Relaxed structures: Pa-3 RuTe2(111) on P63/mmc MoTe2(0001)

1 cell of RuTe2(111) on 7 of MoTe2(0001), with [1-10] along [5-4-10]; the film is strained by +3.4% and +3.4% in the plane and −2.1% along its normal. The learned potential PET-MAD placed the film on the substrate, for up to three pairs of terminations. DFT then relaxed up to 6 Å on each side of the interface, with the rest of the substrate held and the rest of the film rigid, and the same atoms of each slab alone.

The interface (28 Mo, 24 Ru and 104 Te atoms), relaxed in r2SCAN+rVV10:
156
Lattice="-1.7729 9.2123 0 -7.0916 -6.1415 0 0 0 61.44" pbc="T T F"
Te -7.097 -2.047 6.618
Te -3.551 -2.047 6.618
Te -5.324 1.024 6.618
Te -1.778 1.024 6.618
Te -7.097 4.094 6.618
Te -3.551 4.094 6.618
Te -1.778 7.165 6.618
Mo -7.099 -4.094 8.407
Mo -5.326 -1.023 8.407
Mo -1.78 -1.023 8.407
Mo -7.099 2.048 8.407
Mo -3.553 2.048 8.407
Mo -5.326 5.119 8.407
Mo -1.78 5.119 8.407
Te -7.098 -2.047 10.201
Te -3.552 -2.047 10.201
Te -5.325 1.023 10.201
Te -1.779 1.023 10.201
Te -7.098 4.094 10.201
Te -3.552 4.094 10.201
Te -1.779 7.165 10.201
Te -7.092 -4.094 13.679
Te -5.319 -1.024 13.679
Te -1.773 -1.024 13.679
Te -7.092 2.047 13.679
Te -3.546 2.047 13.679
Te -5.319 5.118 13.679
Te -1.773 5.118 13.679
Mo -7.092 -2.047 15.474
Mo -3.546 -2.047 15.474
Mo -5.319 1.024 15.474
Mo -1.773 1.024 15.474
Mo -7.092 4.094 15.474
Mo -3.546 4.094 15.474
Mo -1.773 7.165 15.474
Te -7.092 -4.094 17.27
Te -5.319 -1.024 17.27
Te -1.773 -1.024 17.27
Te -7.092 2.047 17.27
Te -3.546 2.047 17.27
Te -5.319 5.118 17.27
Te -1.773 5.118 17.27
Te -7.092 -2.047 20.799
Te -3.546 -2.047 20.799
Te -5.319 1.024 20.799
Te -1.773 1.024 20.799
Te -7.092 4.094 20.799
Te -3.546 4.094 20.799
Te -1.773 7.165 20.799
Mo -7.092 -4.094 22.594
Mo -5.319 -1.024 22.594
Mo -1.773 -1.024 22.594
Mo -7.092 2.047 22.594
Mo -3.546 2.047 22.594
Mo -5.319 5.118 22.594
Mo -1.773 5.118 22.594
Te -7.092 -2.047 24.39
Te -3.546 -2.047 24.39
Te -5.319 1.024 24.39
Te -1.773 1.024 24.39
Te -7.092 4.094 24.39
Te -3.546 4.094 24.39
Te -1.773 7.165 24.39
Te -7.095 -4.082 27.852
Te -5.311 -1.026 27.854
Te -1.775 -1.004 27.852
Te -3.56 2.049 27.851
Te -7.095 2.051 27.852
Te -5.316 5.125 27.854
Te -1.775 5.124 27.859
Mo -7.082 -2.042 29.649
Mo -5.33 1.011 29.649
Mo -1.786 1.046 29.647
Mo -7.093 4.101 29.641
Mo -3.554 4.089 29.647
Mo -1.782 7.182 29.645
Mo -3.531 -2.039 29.651
Te -7.09 -4.08 31.433
Te -5.3 -1.036 31.446
Te -1.767 -0.984 31.44
Te -3.577 2.045 31.442
Te -7.105 2.054 31.431
Te -5.311 5.117 31.436
Te -1.775 5.128 31.419
Te -6.898 0.29 34.462
Te -1.649 2.754 34.455
Te -3.952 6.234 34.467
Te -7.134 4.116 35.052
Ru -1.827 5.132 35.607
Ru -4.437 -2.616 35.684
Ru -0.889 0.604 35.684
Ru -5.461 2.072 35.692
Te -3.593 0.023 35.945
Te -6.65 -1.77 36.923
Te -3.626 3.57 36.923
Te -2.279 7.485 36.931
Te -6.695 1.818 37.887
Te -0.49 1.809 37.882
Te -5.367 5.651 37.882
Te -3.593 0.026 38.765
Ru -6.245 -0.483 39.195
Ru -2.706 2.574 39.196
Ru -7.142 4.116 39.209
Ru -3.6 7.191 39.196
Te -1.817 5.14 39.617
Te -5.812 -2.789 40.538
Te -4.92 3.351 40.539
Te -1.823 8.719 40.538
Te -3.146 -2.284 41.484
Te -5.815 0.789 41.485
Te -1.819 1.564 41.484
Te -1.82 5.141 42.408
Ru -7.14 -3.048 42.825
Ru -3.594 0.023 42.827
Ru -8.026 1.56 42.827
Ru -4.477 4.629 42.827
Te -7.136 4.116 43.246
Te -5.368 -1.517 44.167
Te -1.374 -0.744 44.168
Te -4.039 2.329 44.167
Te -7.138 0.54 45.113
Te -1.373 2.834 45.112
Te -4.042 5.907 45.114
Te -7.139 4.118 46.037
Ru -4.48 -2.534 46.455
Ru -0.932 0.535 46.456
Ru -5.367 2.07 46.454
Ru -1.821 5.141 46.455
Te -3.59 0.022 46.875
Te -6.692 -1.767 47.797
Te -3.595 3.601 47.795
Te -2.266 7.447 47.795
Te -6.692 1.81 48.741
Te -0.497 1.813 48.743
Te -5.365 5.658 48.741
Te -3.593 0.024 49.666
Ru -6.25 -0.489 50.084
Ru -2.707 2.583 50.084
Ru -7.139 4.118 50.084
Ru -3.594 7.188 50.083
Te -1.818 5.142 50.496
Te -5.803 -2.787 51.402
Te -4.922 3.343 51.402
Te -1.827 8.726 51.398
Te -3.133 -2.319 52.379
Te -5.854 0.796 52.382
Te -1.796 1.595 52.381
Te -1.82 5.141 53.306
Ru -7.056 -3.037 53.589
Ru -8.083 1.621 53.59
Ru -4.508 4.554 53.59
Ru -3.595 0.024 53.707
Te -7.138 4.116 54.145
Te -1.505 -1.204 54.848
Te -3.58 2.449 54.841
Te -5.701 -1.182 54.85

The strained slab of Pa-3 RuTe2(111) alone (24 Ru and 48 Te atoms), relaxed in r2SCAN+rVV10:
72
Lattice="-1.7729 9.2123 0 -7.0916 -6.1415 0 0 0 33.6" pbc="T T F"
Te -1.458 2.761 6.547
Te -6.84 0.259 6.608
Te -3.902 6.343 6.662
Te -7.092 4.129 7.233
Ru -1.843 5.06 7.709
Ru -0.899 0.626 7.841
Ru -4.422 -2.598 7.852
Ru -5.474 2.074 7.875
Te -3.593 0.056 8.108
Te -6.642 -1.763 9.068
Te -3.627 3.571 9.065
Te -2.273 7.487 9.068
Te -0.492 1.821 10.046
Te -5.354 5.652 10.042
Te -6.694 1.82 10.058
Te -3.589 0.032 10.926
Ru -6.247 -0.478 11.354
Ru -2.705 2.586 11.357
Ru -7.139 4.12 11.381
Ru -3.593 7.194 11.351
Te -1.814 5.145 11.775
Te -5.808 -2.784 12.696
Te -4.916 3.356 12.697
Te -1.819 8.724 12.696
Te -3.143 -2.279 13.642
Te -5.812 0.794 13.643
Te -1.815 1.569 13.642
Te -1.816 5.146 14.566
Ru -7.136 -3.043 14.983
Ru -3.59 0.028 14.985
Ru -8.022 1.565 14.985
Ru -4.474 4.634 14.985
Te -7.132 4.121 15.404
Te -5.365 -1.512 16.325
Te -1.37 -0.739 16.326
Te -4.035 2.334 16.325
Te -7.134 0.545 17.271
Te -1.37 2.839 17.271
Te -4.039 5.912 17.272
Te -7.135 4.123 18.195
Ru -4.476 -2.529 18.613
Ru -0.928 0.54 18.614
Ru -5.363 2.075 18.612
Ru -1.817 5.146 18.613
Te -3.587 0.027 19.033
Te -6.689 -1.762 19.955
Te -3.592 3.606 19.954
Te -2.262 7.452 19.953
Te -6.689 1.815 20.899
Te -0.493 1.818 20.901
Te -5.361 5.663 20.9
Te -3.589 0.029 21.824
Ru -6.247 -0.484 22.242
Ru -2.704 2.588 22.242
Ru -7.136 4.123 22.242
Ru -3.59 7.193 22.241
Te -1.815 5.147 22.654
Te -5.8 -2.782 23.56
Te -4.919 3.348 23.56
Te -1.823 8.731 23.556
Te -3.129 -2.314 24.537
Te -5.851 0.801 24.54
Te -1.792 1.6 24.54
Te -1.817 5.146 25.464
Ru -7.052 -3.032 25.748
Ru -8.08 1.626 25.748
Ru -4.504 4.559 25.748
Ru -3.592 0.029 25.865
Te -7.134 4.121 26.303
Te -5.697 -1.177 27.009
Te -1.502 -1.199 27.006
Te -3.576 2.454 27

The interface (28 Mo, 24 Ru and 104 Te atoms), relaxed in r2SCAN+rVV10:
156
Lattice="-1.7729 9.2123 0 -7.0916 -6.1415 0 0 0 64" pbc="T T F"
Te -7.097 -2.047 7.524
Te -3.551 -2.047 7.524
Te -5.324 1.024 7.524
Te -1.778 1.024 7.524
Te -7.097 4.094 7.524
Te -3.551 4.094 7.524
Te -1.778 7.165 7.524
Mo -7.099 -4.094 9.313
Mo -5.326 -1.023 9.313
Mo -1.78 -1.023 9.313
Mo -7.099 2.048 9.313
Mo -3.553 2.048 9.313
Mo -5.326 5.119 9.313
Mo -1.78 5.119 9.313
Te -7.098 -2.047 11.107
Te -3.552 -2.047 11.107
Te -5.325 1.023 11.107
Te -1.779 1.023 11.107
Te -7.098 4.094 11.107
Te -3.552 4.094 11.107
Te -1.779 7.165 11.107
Te -7.092 -4.094 14.585
Te -5.319 -1.024 14.585
Te -1.773 -1.024 14.585
Te -7.092 2.047 14.585
Te -3.546 2.047 14.585
Te -5.319 5.118 14.585
Te -1.773 5.118 14.585
Mo -7.092 -2.047 16.38
Mo -3.546 -2.047 16.38
Mo -5.319 1.024 16.38
Mo -1.773 1.024 16.38
Mo -7.092 4.094 16.38
Mo -3.546 4.094 16.38
Mo -1.773 7.165 16.38
Te -7.092 -4.094 18.176
Te -5.319 -1.024 18.176
Te -1.773 -1.024 18.176
Te -7.092 2.047 18.176
Te -3.546 2.047 18.176
Te -5.319 5.118 18.176
Te -1.773 5.118 18.176
Te -7.092 -2.047 21.705
Te -3.546 -2.047 21.705
Te -5.319 1.024 21.705
Te -1.773 1.024 21.705
Te -7.092 4.094 21.705
Te -3.546 4.094 21.705
Te -1.773 7.165 21.705
Mo -7.092 -4.094 23.5
Mo -5.319 -1.024 23.5
Mo -1.773 -1.024 23.5
Mo -7.092 2.047 23.5
Mo -3.546 2.047 23.5
Mo -5.319 5.118 23.5
Mo -1.773 5.118 23.5
Te -7.092 -2.047 25.296
Te -3.546 -2.047 25.296
Te -5.319 1.024 25.296
Te -1.773 1.024 25.296
Te -7.092 4.094 25.296
Te -3.546 4.094 25.296
Te -1.773 7.165 25.296
Te -7.088 -4.102 28.774
Te -5.319 -1.028 28.753
Te -1.775 -1.017 28.761
Te -7.097 2.057 28.76
Te -3.55 2.051 28.761
Te -5.33 5.118 28.765
Te -1.765 5.116 28.764
Mo -5.333 1.02 30.543
Mo -3.554 4.104 30.548
Mo -1.772 7.168 30.549
Mo -7.077 -2.056 30.558
Mo -3.546 -2.044 30.551
Mo -1.781 1.026 30.562
Mo -7.094 4.089 30.578
Te -5.308 -1.018 32.343
Te -1.777 -1.02 32.345
Te -3.567 2.054 32.324
Te -1.765 5.123 32.325
Te -7.098 -4.095 32.37
Te -7.096 2.029 32.359
Te -5.316 5.127 32.356
Te -2.488 0.848 35.484
Te -7.268 4.102 35.471
Te -2.236 6.487 35.523
Te -5.76 -1.322 36.13
Ru -2.081 8.911 36.606
Ru -4.037 -3.396 36.703
Ru -4.809 1.128 36.732
Ru -1.276 4.321 36.721
Te -3.963 3.736 36.983
Te -2.198 -1.882 37.95
Te -6.999 1.955 37.961
Te -0.857 2.011 37.954
Te -5.274 -3.653 38.914
Te -7.946 -0.592 38.909
Te -3.953 0.194 38.921
Te -3.954 3.771 39.804
Ru -5.719 -1.353 40.244
Ru -2.18 1.718 40.229
Ru -6.603 3.255 40.233
Ru -3.063 6.321 40.227
Te -0.399 -0.329 40.651
Te -7.496 -2.891 41.572
Te -3.502 -2.118 41.573
Te -6.167 0.955 41.571
Te -3.501 1.459 42.517
Te -6.17 4.533 42.519
Te -2.174 5.307 42.518
Te -0.402 -0.327 43.442
Ru -6.608 -3.909 43.86
Ru -3.059 -0.84 43.86
Ru -7.495 0.695 43.859
Ru -3.949 3.767 43.86
Te -5.718 -1.353 44.279
Te -5.723 2.227 45.2
Te -1.729 3 45.201
Te -4.394 6.073 45.2
Te -5.72 -4.929 46.146
Te -2.624 0.438 46.148
Te -1.728 6.577 46.146
Te -5.721 -1.351 47.071
Ru -3.949 -3.399 47.488
Ru -0.403 -0.328 47.489
Ru -4.835 1.209 47.489
Ru -1.287 4.278 47.489
Te -3.945 3.765 47.908
Te -2.178 -1.867 48.829
Te -7.047 1.976 48.83
Te -0.848 1.979 48.829
Te -5.274 -3.658 49.775
Te -7.943 -0.585 49.776
Te -3.947 0.189 49.775
Te -3.948 3.767 50.699
Ru -5.721 -1.351 51.117
Ru -2.176 1.719 51.116
Ru -6.605 3.255 51.118
Ru -3.062 6.327 51.117
Te -0.404 -0.336 51.571
Te -7.491 -2.9 52.438
Te -3.48 -2.069 52.458
Te -6.195 0.934 52.452
Te -3.526 1.495 53.34
Te -6.179 4.557 53.364
Te -2.208 5.292 53.485
Te -0.358 -0.245 54.432
Ru -6.484 -3.861 54.565
Ru -3.129 -0.75 54.738
Ru -7.413 0.644 54.667
Ru -4.173 3.751 54.723
Te -5.736 -1.396 55.175
Te -3.996 6.171 55.873
Te -5.904 2.255 56.09
Te -3.301 1.257 56.545

The strained slab of Pa-3 RuTe2(111) alone (24 Ru and 48 Te atoms), relaxed in r2SCAN+rVV10:
72
Lattice="-1.7729 9.2123 0 -7.0916 -6.1415 0 0 0 34.56" pbc="T T F"
Te -1.828 6.52 6.696
Te -2.496 0.891 6.811
Te -7.207 4.019 6.757
Te -5.686 -1.323 7.382
Ru -2.21 8.82 7.858
Ru -4.068 -3.378 8.024
Ru -4.789 1.162 8.001
Ru -1.266 4.386 7.99
Te -3.96 3.816 8.257
Te -2.221 -1.881 9.214
Te -7.009 1.997 9.217
Te -0.867 2.035 9.217
Te -5.288 -3.632 10.207
Te -7.95 -0.56 10.195
Te -3.948 0.199 10.191
Te -3.956 3.792 11.075
Ru -5.733 -1.332 11.529
Ru -2.187 1.741 11.499
Ru -6.614 3.282 11.503
Ru -3.072 6.346 11.506
Te -0.408 -0.308 11.925
Te -7.505 -2.869 12.845
Te -3.51 -2.096 12.847
Te -6.175 0.977 12.845
Te -3.51 1.481 13.791
Te -6.178 4.554 13.793
Te -2.182 5.329 13.791
Te -0.41 -0.306 14.716
Ru -6.616 -3.887 15.134
Ru -3.068 -0.818 15.134
Ru -7.503 0.717 15.133
Ru -3.957 3.788 15.134
Te -5.726 -1.331 15.553
Te -5.732 2.249 16.474
Te -1.737 3.022 16.475
Te -4.402 6.095 16.474
Te -5.728 -4.907 17.42
Te -2.633 0.46 17.421
Te -1.737 6.599 17.42
Te -5.729 -1.329 18.344
Ru -3.957 -3.377 18.761
Ru -0.411 -0.306 18.763
Ru -4.843 1.231 18.763
Ru -1.295 4.3 18.763
Te -3.953 3.787 19.182
Te -2.186 -1.846 20.103
Te -7.056 1.998 20.104
Te -0.856 2 20.103
Te -5.282 -3.637 21.049
Te -3.955 0.211 21.049
Te -7.951 -0.564 21.05
Te -3.956 3.789 21.973
Ru -5.73 -1.33 22.391
Ru -2.184 1.741 22.39
Ru -6.614 3.276 22.392
Ru -3.07 6.349 22.391
Te -0.412 -0.315 22.845
Te -7.499 -2.878 23.712
Te -3.488 -2.047 23.732
Te -6.203 0.956 23.726
Te -3.534 1.517 24.614
Te -6.188 4.579 24.638
Te -2.216 5.314 24.759
Te -0.366 -0.223 25.706
Ru -6.493 -3.839 25.839
Ru -7.421 0.666 25.94
Ru -3.137 -0.728 26.012
Ru -4.181 3.773 25.997
Te -5.745 -1.374 26.449
Te -4.004 6.193 27.147
Te -5.912 2.277 27.364
Te -3.309 1.279 27.819
